Relaxed structures: Sr2CdSb2

A uniaxial stress strained Sr2CdSb2 along [001]. Positive strain is tensile. Indices refer to the conventional cell of the ordered crystal (Cmc21). The atoms and the rest of the lattice relaxed, so that the only stress is the imposed one.

Sr2CdSb2 (Cmc21), relaxed in AM05 (VASP):
{"group": "Cmc2_1", "cell": {"a": 4.747, "b": 17.756, "c": 7.841}, "sites": [["Cd", "4a", 0, 0.4069, 0.843], ["Sb", "4a", 0, 0.1728, 0.2499], ["Sb", "4a", 0, 0.4329, 0.2173], ["Sr", "4a", 0, 0.0261, 0.0035], ["Sr", "4a", 0, 0.2032, 0.6709]]}

Sr2CdSb2 (Cmc21), -1% uniaxial strain along [001], relaxed in HSE06 (our DFT code):
{"group": "Cmc2_1", "cell": {"a": 4.778, "b": 17.994, "c": 7.887}, "sites": [["Cd", "4a", 0, 0.4059, 0.8432], ["Sb", "4a", 0, 0.1728, 0.2498], ["Sb", "4a", 0, 0.4343, 0.2159], ["Sr", "4a", 0, 0.0272, 0.0032], ["Sr", "4a", 0, 0.2024, 0.6726]]}

Sr2CdSb2 (Cmc21), -1% uniaxial strain along [001], relaxed in PBEsol (our DFT code):
{"group": "Cmc2_1", "cell": {"a": 4.743, "b": 17.746, "c": 7.702}, "sites": [["Cd", "4a", 0, 0.4063, 0.8406], ["Sb", "4a", 0, 0.1732, 0.2458], ["Sb", "4a", 0, 0.4327, 0.2185], ["Sr", "4a", 0, 0.025, 0.0032], ["Sr", "4a", 0, 0.2028, 0.6765]]}

Sr2CdSb2 (Cmc21), -1% uniaxial strain along [001], relaxed in r2SCAN (our DFT code):
{"group": "Cmc2_1", "cell": {"a": 4.779, "b": 18.006, "c": 7.885}, "sites": [["Cd", "4a", 0, 0.4064, 0.6568], ["Sb", "4a", 0, 0.1727, 0.2506], ["Sb", "4a", 0, 0.4338, 0.2838], ["Sr", "4a", 0, 0.0269, 0.4969], ["Sr", "4a", 0, 0.2027, 0.8272]]}

Sr2CdSb2 (Cmc21), -1% uniaxial strain along [001], relaxed in AM05 (VASP):
{"group": "Cmc2_1", "cell": {"a": 4.757, "b": 17.804, "c": 7.763}, "sites": [["Cd", "4a", 0, 0.4065, 0.6586], ["Sb", "4a", 0, 0.1728, 0.2528], ["Sb", "4a", 0, 0.4329, 0.2819], ["Sr", "4a", 0, 0.0251, 0.4966], ["Sr", "4a", 0, 0.2028, 0.8254]]}

Sr2CdSb2 (Cmc21), -0.5% uniaxial strain along [001], relaxed in HSE06 (our DFT code):
{"group": "Cmc2_1", "cell": {"a": 4.773, "b": 17.969, "c": 7.927}, "sites": [["Cd", "4a", 0, 0.4062, 0.6562], ["Sb", "4a", 0, 0.1728, 0.2489], ["Sb", "4a", 0, 0.4343, 0.2844], ["Sr", "4a", 0, 0.0277, 0.4967], ["Sr", "4a", 0, 0.2025, 0.8291]]}

Sr2CdSb2 (Cmc21), -0.5% uniaxial strain along [001], relaxed in PBEsol (our DFT code):
{"group": "Cmc2_1", "cell": {"a": 4.739, "b": 17.722, "c": 7.741}, "sites": [["Cd", "4a", 0, 0.4065, 0.8415], ["Sb", "4a", 0, 0.1732, 0.2472], ["Sb", "4a", 0, 0.4328, 0.2181], ["Sr", "4a", 0, 0.0255, 0.0033], ["Sr", "4a", 0, 0.203, 0.6746]]}

Sr2CdSb2 (Cmc21), -0.5% uniaxial strain along [001], relaxed in r2SCAN (our DFT code):
{"group": "Cmc2_1", "cell": {"a": 4.774, "b": 17.979, "c": 7.925}, "sites": [["Cd", "4a", 0, 0.4066, 0.8439], ["Sb", "4a", 0, 0.1727, 0.2507], ["Sb", "4a", 0, 0.4339, 0.2159], ["Sr", "4a", 0, 0.0273, 0.0032], ["Sr", "4a", 0, 0.2028, 0.671]]}

Sr2CdSb2 (Cmc21), -0.5% uniaxial strain along [001], relaxed in AM05 (VASP):
{"group": "Cmc2_1", "cell": {"a": 4.752, "b": 17.78, "c": 7.802}, "sites": [["Cd", "4a", 0, 0.4067, 0.8422], ["Sb", "4a", 0, 0.1728, 0.2486], ["Sb", "4a", 0, 0.4329, 0.2177], ["Sr", "4a", 0, 0.0256, 0.0034], ["Sr", "4a", 0, 0.203, 0.6727]]}

Sr2CdSb2 (Cmc21), +0.5% uniaxial strain along [001], relaxed in HSE06 (our DFT code):
{"group": "Cmc2_1", "cell": {"a": 4.764, "b": 17.917, "c": 8.006}, "sites": [["Cd", "4a", 0, 0.4066, 0.8451], ["Sb", "4a", 0, 0.1728, 0.2536], ["Sb", "4a", 0, 0.4344, 0.2149], ["Sr", "4a", 0, 0.0286, 0.0035], ["Sr", "4a", 0, 0.2028, 0.6677]]}

Sr2CdSb2 (Cmc21), +0.5% uniaxial strain along [001], relaxed in PBEsol (our DFT code):
{"group": "Cmc2_1", "cell": {"a": 4.729, "b": 17.674, "c": 7.819}, "sites": [["Cd", "4a", 0, 0.4069, 0.657], ["Sb", "4a", 0, 0.1732, 0.2501], ["Sb", "4a", 0, 0.4328, 0.2827], ["Sr", "4a", 0, 0.0266, 0.4966], ["Sr", "4a", 0, 0.2033, 0.8289]]}

Sr2CdSb2 (Cmc21), +0.5% uniaxial strain along [001], relaxed in r2SCAN (our DFT code):
{"group": "Cmc2_1", "cell": {"a": 4.765, "b": 17.928, "c": 8.004}, "sites": [["Cd", "4a", 0, 0.4071, 0.6549], ["Sb", "4a", 0, 0.1727, 0.2468], ["Sb", "4a", 0, 0.4339, 0.2848], ["Sr", "4a", 0, 0.0283, 0.4967], ["Sr", "4a", 0, 0.2031, 0.8322]]}

Sr2CdSb2 (Cmc21), +0.5% uniaxial strain along [001], relaxed in AM05 (VASP):
{"group": "Cmc2_1", "cell": {"a": 4.743, "b": 17.731, "c": 7.88}, "sites": [["Cd", "4a", 0, 0.4071, 0.6563], ["Sb", "4a", 0, 0.1728, 0.2488], ["Sb", "4a", 0, 0.433, 0.2831], ["Sr", "4a", 0, 0.0266, 0.4964], ["Sr", "4a", 0, 0.2033, 0.8307]]}

Sr2CdSb2 (Cmc21), +1% uniaxial strain along [001], relaxed in HSE06 (our DFT code):
{"group": "Cmc2_1", "cell": {"a": 4.76, "b": 17.892, "c": 8.046}, "sites": [["Cd", "4a", 0, 0.4068, 0.8456], ["Sb", "4a", 0, 0.1728, 0.2549], ["Sb", "4a", 0, 0.4344, 0.2145], ["Sr", "4a", 0, 0.0291, 0.0036], ["Sr", "4a", 0, 0.2029, 0.6662]]}

Sr2CdSb2 (Cmc21), +1% uniaxial strain along [001], relaxed in PBEsol (our DFT code):
{"group": "Cmc2_1", "cell": {"a": 4.724, "b": 17.649, "c": 7.858}, "sites": [["Cd", "4a", 0, 0.4071, 0.8437], ["Sb", "4a", 0, 0.1732, 0.2512], ["Sb", "4a", 0, 0.4329, 0.2169], ["Sr", "4a", 0, 0.0271, 0.0034], ["Sr", "4a", 0, 0.2034, 0.6695]]}

Sr2CdSb2 (Cmc21), +1% uniaxial strain along [001], relaxed in r2SCAN (our DFT code):
{"group": "Cmc2_1", "cell": {"a": 4.761, "b": 17.902, "c": 8.044}, "sites": [["Cd", "4a", 0, 0.4073, 0.8457], ["Sb", "4a", 0, 0.1727, 0.2544], ["Sb", "4a", 0, 0.434, 0.2149], ["Sr", "4a", 0, 0.0287, 0.0034], ["Sr", "4a", 0, 0.2032, 0.6663]]}

Sr2CdSb2 (Cmc21), +1% uniaxial strain along [001], relaxed in AM05 (VASP):
{"group": "Cmc2_1", "cell": {"a": 4.738, "b": 17.707, "c": 7.919}, "sites": [["Cd", "4a", 0, 0.4073, 0.6556], ["Sb", "4a", 0, 0.1728, 0.2475], ["Sb", "4a", 0, 0.433, 0.2835], ["Sr", "4a", 0, 0.0271, 0.4964], ["Sr", "4a", 0, 0.2034, 0.8323]]}

Sr2CdSb2 (Cmc21), +1% uniaxial strain along [001], other dimensions held, relaxed in HSE06 (our DFT code):
{"group": "Cmc2_1", "cell": {"a": 4.769, "b": 17.943, "c": 8.046}, "sites": [["Cd", "4a", 0, 0.4068, 0.8455], ["Sb", "4a", 0, 0.1727, 0.2547], ["Sb", "4a", 0, 0.4345, 0.2144], ["Sr", "4a", 0, 0.029, 0.0036], ["Sr", "4a", 0, 0.2028, 0.6666]]}

Sr2CdSb2 (Cmc21), +1% uniaxial strain along [001], other dimensions held, relaxed in PBEsol (our DFT code):
{"group": "Cmc2_1", "cell": {"a": 4.734, "b": 17.698, "c": 7.858}, "sites": [["Cd", "4a", 0, 0.4071, 0.6565], ["Sb", "4a", 0, 0.173, 0.2489], ["Sb", "4a", 0, 0.433, 0.2832], ["Sr", "4a", 0, 0.0269, 0.4966], ["Sr", "4a", 0, 0.2034, 0.8301]]}

Sr2CdSb2 (Cmc21), +1% uniaxial strain along [001], other dimensions held, relaxed in r2SCAN (our DFT code):
{"group": "Cmc2_1", "cell": {"a": 4.77, "b": 17.954, "c": 8.044}, "sites": [["Cd", "4a", 0, 0.4072, 0.8456], ["Sb", "4a", 0, 0.1725, 0.2542], ["Sb", "4a", 0, 0.4341, 0.2148], ["Sr", "4a", 0, 0.0286, 0.0034], ["Sr", "4a", 0, 0.2032, 0.6667]]}

Sr2CdSb2 (Cmc21), +1% uniaxial strain along [001], other dimensions held, relaxed in AM05 (VASP):
{"group": "Cmc2_1", "cell": {"a": 4.747, "b": 17.756, "c": 7.919}, "sites": [["Cd", "4a", 0, 0.4073, 0.8442], ["Sb", "4a", 0, 0.1727, 0.2523], ["Sb", "4a", 0, 0.4331, 0.2164], ["Sr", "4a", 0, 0.027, 0.0036], ["Sr", "4a", 0, 0.2034, 0.6681]]}
